Relaxed point defects in La3Ni2Si3 (Cmcm)

Each is one defect in a periodic cell, named by the atoms that it adds and removes. Nearby atoms may have rearranged, and its site needn't be the most stable one. Unless it was free, the lattice is the bulk crystal's, which may come from another functional.

One La vacancy (La29Ni20Si30), relaxed in r2SCAN:
79
Lattice="0 -11.5194 0 -10.1821 5.7597 0 0 23.0388 -14.4283" pbc="T T T"
Si 0 14.042 -13.939
Si -2.117 19.394 -13.892
Si -8.065 25.154 -13.892
Si -4.056 13.514 -13.845
Si -6.127 19.274 -13.845
Ni 0 20.042 -12.977
La -2.075 10.757 -12.942
Ni -6.078 14.166 -12.872
Ni -2.048 14.291 -12.909
La -8.107 16.516 -12.942
La -4.037 16.489 -12.924
Ni -4.104 19.925 -12.872
Ni -8.134 20.051 -12.909
La -6.145 22.249 -12.924
La 0 13.236 -10.973
La -1.905 7.292 -10.918
La -8.277 13.052 -10.918
Si -4.035 9.579 -10.797
Si 0 9.688 -10.846
La -4.068 13.12 -10.808
Si -6.147 15.339 -10.797
La -6.114 18.88 -10.808
Si -2.078 15.403 -10.739
Si -8.104 21.163 -10.739
Ni 0 8.353 -8.794
La -4.084 4.974 -8.67
Ni -8.134 8.342 -8.712
Ni -4.049 8.349 -8.734
La -6.098 10.734 -8.67
La -2.015 10.706 -8.696
Ni -6.133 14.109 -8.734
Ni -2.048 14.101 -8.712
La -8.167 16.465 -8.696
La 0 4.933 -8.61
Si 0 1.893 -7.844
Si -2.022 7.71 -7.811
Si -6.081 7.755 -7.76
Si -8.16 13.469 -7.811
Si -4.101 13.515 -7.76
Si -6.124 3.726 -6.659
Si -4.058 9.485 -6.659
Si 0 9.451 -6.699
Si -2.067 3.733 -6.646
Si -8.115 9.492 -6.646
La -2.054 0.764 -5.764
Ni 0 3.081 -5.769
La -8.128 6.524 -5.764
Ni -8.156 3.069 -5.703
Ni -4.09 3.106 -5.685
La -4.056 6.527 -5.718
La 0 6.519 -5.725
Ni -2.026 8.829 -5.703
Ni -6.092 8.866 -5.685
La -6.126 12.286 -5.718
La 0 -1.647 -3.651
Si 0 1.856 -3.681
Si -2.012 -3.927 -3.552
La -4.06 -1.642 -3.6
Si -8.17 1.832 -3.552
Si -4.055 1.863 -3.603
La -6.122 4.118 -3.6
La -2.028 4.169 -3.607
Si -6.127 7.623 -3.603
La -8.154 9.929 -3.607
Ni 0 -8.363 -1.686
La -4.088 -4.986 -1.456
Ni -6.11 -2.659 -1.506
Ni -2.034 -2.596 -1.54
La -6.094 0.773 -1.456
La -1.995 0.832 -1.458
Ni -4.072 3.1 -1.506
Ni -8.148 3.164 -1.54
La -8.187 6.591 -1.458
La 0 -5.102 -1.074
Si -2.013 -7.706 -0.584
Si -8.17 -1.946 -0.584
Si 0 -1.895 -0.619
Si -4.077 -2.009 -0.532
Si -6.105 3.751 -0.532

One Ni vacancy (La30Ni19Si30), relaxed in r2SCAN:
79
Lattice="0 -11.5194 0 -10.1821 5.7597 0 0 23.0388 -14.4283" pbc="T T T"
Si -4.106 13.531 -13.873
Si 0 13.549 -13.901
Si -6.076 19.29 -13.873
Si -2.023 19.251 -13.858
Si -8.159 25.011 -13.858
La -2.041 10.7 -12.956
La -8.141 16.46 -12.956
La -4.075 16.495 -12.958
La 0 16.498 -12.958
La -6.107 22.255 -12.958
Ni -6.128 14.133 -12.908
Ni -2.051 14.163 -12.933
Ni -8.131 19.923 -12.933
Ni -4.054 19.893 -12.908
Ni 0 19.876 -12.89
La 0 13.105 -10.945
La -2.021 7.34 -10.799
Si -4.046 9.623 -10.835
Si 0 9.616 -10.829
La -8.161 13.1 -10.799
La -4.052 13.151 -10.815
Si -6.136 15.382 -10.835
Si -2.032 15.407 -10.816
La -6.13 18.91 -10.815
Si -8.15 21.167 -10.816
La -4.159 5.041 -8.766
La -6.023 10.801 -8.766
Ni -8.178 8.426 -8.704
Ni -4.083 8.419 -8.731
Ni 0 8.387 -8.72
La -1.998 10.733 -8.693
Ni -6.099 14.179 -8.731
Ni -2.004 14.185 -8.704
La -8.184 16.493 -8.693
La 0 4.894 -8.63
Si 0 1.84 -7.963
Si -6.121 7.842 -7.76
Si -2.051 7.778 -7.768
Si -8.131 13.538 -7.768
Si -4.062 13.601 -7.76
Si -6.139 3.777 -6.656
Si -2.259 3.853 -6.734
Si -4.043 9.537 -6.656
Si -7.923 9.613 -6.734
Si 0 9.53 -6.645
La -1.958 0.884 -5.783
La -8.224 6.643 -5.783
La 0 6.6 -5.754
Ni -8.155 3.129 -5.685
Ni -4.127 3.147 -5.654
La -4.082 6.549 -5.736
Ni -6.056 8.907 -5.654
Ni -2.027 8.889 -5.685
La -6.1 12.309 -5.736
Si -2.036 -3.893 -3.606
La -4.041 -1.593 -3.61
La 0 -1.609 -3.583
Si -8.146 1.867 -3.606
Si -4.082 1.893 -3.588
La -1.97 4.069 -3.636
La -6.141 4.167 -3.61
Si -6.1 7.653 -3.588
La -8.212 9.829 -3.636
Si 0 1.673 -3.426
Ni 0 -8.376 -1.525
La -4.057 -4.983 -1.477
La 0 -4.989 -1.488
Ni -2.041 -2.651 -1.503
Ni -6.122 -2.612 -1.531
La -6.125 0.777 -1.477
Ni -8.141 3.109 -1.503
Ni -4.06 3.148 -1.531
La -2.071 0.759 -1.407
La -8.111 6.519 -1.407
Si -2.038 -7.738 -0.58
Si -8.144 -1.979 -0.58
Si -4.088 -2.013 -0.556
Si -6.094 3.747 -0.556
Si 0 -2.03 -0.535

One Si vacancy (La30Ni20Si29), relaxed in r2SCAN:
79
Lattice="0 -11.5194 0 -10.1821 5.7597 0 0 23.0388 -14.4283" pbc="T T T"
Si -4.126 13.445 -13.883
Si -6.056 19.205 -13.883
Si -2.066 19.258 -13.857
Si -8.116 25.018 -13.857
La 0 16.377 -13.049
Ni 0 19.918 -12.969
La -2.123 10.667 -12.929
Ni -6.104 14.112 -12.877
Ni -2.164 14.253 -12.9
La -8.059 16.426 -12.929
La -4.071 16.467 -12.94
Ni -4.079 19.872 -12.877
Ni -8.018 20.013 -12.9
La -6.111 22.227 -12.94
La 0 13.184 -11.116
Si 0 9.645 -10.859
La -2.006 7.343 -10.811
Si -4.076 9.589 -10.787
La -8.176 13.102 -10.811
La -4.057 13.107 -10.798
Si -6.106 15.349 -10.787
Si -2.027 15.417 -10.783
La -6.125 18.867 -10.798
Si -8.156 21.177 -10.783
Ni -8.157 8.344 -8.753
Ni 0 8.375 -8.753
Ni -2.026 14.104 -8.753
La 0 4.92 -8.651
La -4.078 4.972 -8.679
Ni -4.075 8.37 -8.705
La -6.104 10.731 -8.679
La -2.01 10.717 -8.706
Ni -6.107 14.13 -8.705
La -8.173 16.476 -8.706
Si 0 1.869 -7.91
Si -2.031 7.748 -7.766
Si -6.119 7.769 -7.75
Si -8.151 13.508 -7.766
Si -4.063 13.529 -7.75
Si -2.07 3.725 -6.672
Si -8.112 9.484 -6.672
Si 0 9.497 -6.673
Si -6.114 3.762 -6.64
Si -4.068 9.522 -6.64
La -2.045 0.761 -5.761
Ni 0 3.066 -5.772
La -8.137 6.521 -5.761
Ni -8.152 3.126 -5.692
Ni -4.081 3.127 -5.672
La -4.065 6.545 -5.731
La 0 6.55 -5.74
Ni -6.101 8.887 -5.672
Ni -2.031 8.885 -5.692
La -6.117 12.305 -5.731
Si -2.024 -3.873 -3.602
La -4.059 -1.619 -3.581
La 0 -1.581 -3.634
Si 0 1.792 -3.624
Si -8.158 1.886 -3.602
Si -4.07 1.866 -3.591
La -6.123 4.141 -3.581
La -1.986 4.095 -3.615
Si -6.113 7.626 -3.591
La -8.196 9.854 -3.615
Ni 0 -8.311 -1.544
La -4.05 -5.008 -1.489
Ni -6.091 -2.646 -1.52
Ni -2.026 -2.617 -1.491
La -6.133 0.751 -1.489
Ni -8.156 3.143 -1.491
Ni -4.091 3.113 -1.52
La 0 -4.874 -1.425
La -2.012 0.838 -1.414
La -8.17 6.598 -1.414
Si -2.065 -7.753 -0.585
Si -8.117 -1.993 -0.585
Si 0 -1.823 -0.578
Si -4.077 -2.046 -0.536
Si -6.105 3.714 -0.536
